Relaxed point defects in Ga3K3As4O12 (I-43d)

Each is one defect in a periodic cell, named by the atoms that it adds and removes. Nearby atoms may have rearranged, and its site needn't be the most stable one. Unless it was free, the lattice is the bulk crystal's, which may come from another functional.

One Ga vacancy (As16Ga11K12O48, net moment 3 μB), relaxed in r2SCAN:
87
Lattice="0 0 -11.885 0 11.885 0 11.885 11.885 -11.885" pbc="T T T"
O 11.639 19.34 -23.256
Ga 11.858 20.88 -22.292
O 10.19 21.149 -21.537
As 9.547 15.484 -21.391
K 10.399 11.885 -20.799
As 9.547 20.17 -20.206
O 10.19 14.506 -20.06
O 8.529 9.559 -19.487
Ga 11.858 14.775 -19.305
O 11.639 16.315 -18.341
O 10.609 11.146 -18.178
Ga 8.941 10.391 -17.909
K 8.937 16.151 -17.777
O 7.722 11.71 -17.519
O 6.25 16.279 -17.402
As 11.251 12.478 -17.199
O 5.544 13.236 -17.124
K 11.862 20.748 -16.533
O 9.16 9.427 -16.369
O 11.343 18.094 -16.406
Ga 5.916 14.845 -16.31
As 8.163 8.177 -15.588
As 3.721 9.671 -15.601
O 7.485 14.555 -15.39
O 4.473 15.22 -15.251
O 9.456 16.277 -15.123
K 4.457 5.942 -14.856
K 7.74 11.885 -14.856
Ga 10.399 17.827 -14.856
O 9.456 19.377 -14.589
O 4.473 8.55 -14.461
O 7.485 9.215 -14.322
As 3.721 14.099 -14.111
As 8.163 15.593 -14.124
Ga 5.916 8.925 -13.402
O 2.663 3.396 -13.308
O 9.16 14.343 -13.344
O 11.343 17.561 -13.306
K 11.862 14.907 -13.18
As 0.751 6.675 -12.622
O 5.544 10.534 -12.588
As 11.251 11.292 -12.513
O 6.25 7.491 -12.31
O 4.44 5.548 -12.248
O 7.722 12.06 -12.193
Ga 2.998 4.489 -11.874
K 8.937 19.504 -11.935
K 2.999 11.232 -11.819
Ga 8.941 13.379 -11.804
O 1.429 5.408 -11.584
O 10.609 12.624 -11.534
As 6.339 11.429 -11.307
O 0.385 10.573 -11.24
As 5.193 6.687 -11.128
O 5.278 12.679 -10.979
O 6.402 17.473 -10.438
O 3.37 3.675 -10.264
O 8.529 14.211 -10.225
O 3.635 9.819 -9.707
K 5.915 14.79 -9.567
As 2.575 14.278 -9.369
O 8.281 19.381 -9.274
O 1.192 8.605 -9.088
K 1.173 5.942 -8.914
Ga 7.361 17.827 -8.914
O 1.192 3.28 -8.739
O 8.281 16.274 -8.553
As 2.575 9.492 -8.458
K 5.915 8.98 -8.261
O 3.635 13.951 -8.12
O 3.37 8.21 -7.563
O 6.402 18.182 -7.39
O 5.278 11.091 -6.848
As 5.193 5.198 -6.699
O 0.385 1.312 -6.588
As 6.339 12.341 -6.521
O 1.429 6.477 -6.243
Ga 2.998 7.396 -5.954
K 2.999 12.538 -6.008
O 4.44 6.337 -5.579
As 0.751 5.21 -5.206
O 2.663 8.489 -4.52
O 0.633 11.524 -4.525
O 2.512 13.409 -3.326
Ga 1.552 11.885 -2.971
O 2.512 10.361 -2.617
O 0.633 12.246 -1.418
